Relaxed crystal structures

CaMg3Zn (P21/m), relaxed in r2SCAN:
{"group": "P2_1/m", "cell": {"a": 7.421, "b": 4.118, "c": 8.27, "beta": 105.83}, "sites": [["Ca", "2e", 0.1842, 0.25, 0.1746], ["Mg", "2e", 0.0932, 0.25, 0.645], ["Mg", "2e", 0.6499, 0.25, 0.4759], ["Mg", "2e", 0.6573, 0.25, 0.0985], ["Zn", "2e", 0.4951, 0.25, 0.7514]]}

La3CoZn (C2/m), relaxed in r2SCAN:
{"group": "C2/m", "cell": {"a": 11.533, "b": 5.323, "c": 9.43, "beta": 112.7}, "sites": [["La", "4i", 0.115, 0, 0.2665], ["La", "4i", 0.1563, 0, 0.649], ["La", "4i", 0.3749, 0, 0.0765], ["Co", "4i", 0.0921, 0, 0.9397], ["Zn", "4i", 0.4161, 0, 0.5532]]}

La3CoZn (P21/m), relaxed in r2SCAN:
{"group": "P2_1/m", "cell": {"a": 6.84, "b": 3.86, "c": 10.555, "beta": 89.82}, "sites": [["La", "2e", 0.8538, 0.25, 0.2843], ["La", "2e", 0.3065, 0.25, 0.4122], ["La", "2e", 0.2387, 0.25, 0.0439], ["Co", "2e", 0.1095, 0.75, 0.19], ["Zn", "2e", 0.4876, 0.75, 0.2217]]}

CaZnAl3 (I4mm), relaxed in r2SCAN:
{"group": "I4mm", "cell": {"a": 4.162, "c": 11.383}, "sites": [["Ca", "2a", 0, 0, 0], ["Zn", "2a", 0, 0, 0.3927], ["Al", "2a", 0, 0, 0.611], ["Al", "4b", 0, 0.5, 0.2573]]}

Li3MgZn (Cmcm), relaxed in r2SCAN:
{"group": "Cmcm", "cell": {"a": 4.237, "b": 19.883, "c": 4.237}, "sites": [["Li", "4c", 0, 0.0567, 0.25], ["Li", "4c", 0, 0.6669, 0.25], ["Li", "4c", 0, 0.8329, 0.25], ["Mg", "4c", 0, 0.4422, 0.25], ["Zn", "4c", 0, 0.2504, 0.25]]}

Li3MgZn (R3m), relaxed in r2SCAN:
{"group": "R3m", "cell": {"a": 4.635, "c": 13.894}, "sites": [["Zn", "3a", 0, 0, 0], ["Mg", "3a", 0, 0, 0.2072], ["Li", "3a", 0, 0, 0.4076], ["Li", "3a", 0, 0, 0.6177], ["Li", "3a", 0, 0, 0.8055]]}

Sr3ZnIn (Cmcm), relaxed in r2SCAN:
{"group": "Cmcm", "cell": {"a": 5.713, "b": 22.281, "c": 5.712}, "sites": [["Sr", "4c", 0, 0.0764, 0.25], ["Sr", "4c", 0, 0.2494, 0.25], ["Sr", "4c", 0, 0.4222, 0.25], ["Zn", "4c", 0, 0.6605, 0.25], ["In", "4c", 0, 0.8397, 0.25]]}

Sr3ZnIn (P21/m), relaxed in r2SCAN:
{"group": "P2_1/m", "cell": {"a": 8.006, "b": 4.364, "c": 10.965, "beta": 100.86}, "sites": [["Sr", "2e", 0.8245, 0.25, 0.2984], ["Sr", "2e", 0.303, 0.25, 0.4085], ["Sr", "2e", 0.2606, 0.25, 0.023], ["Zn", "2e", 0.1098, 0.75, 0.21], ["In", "2e", 0.4954, 0.75, 0.2396]]}
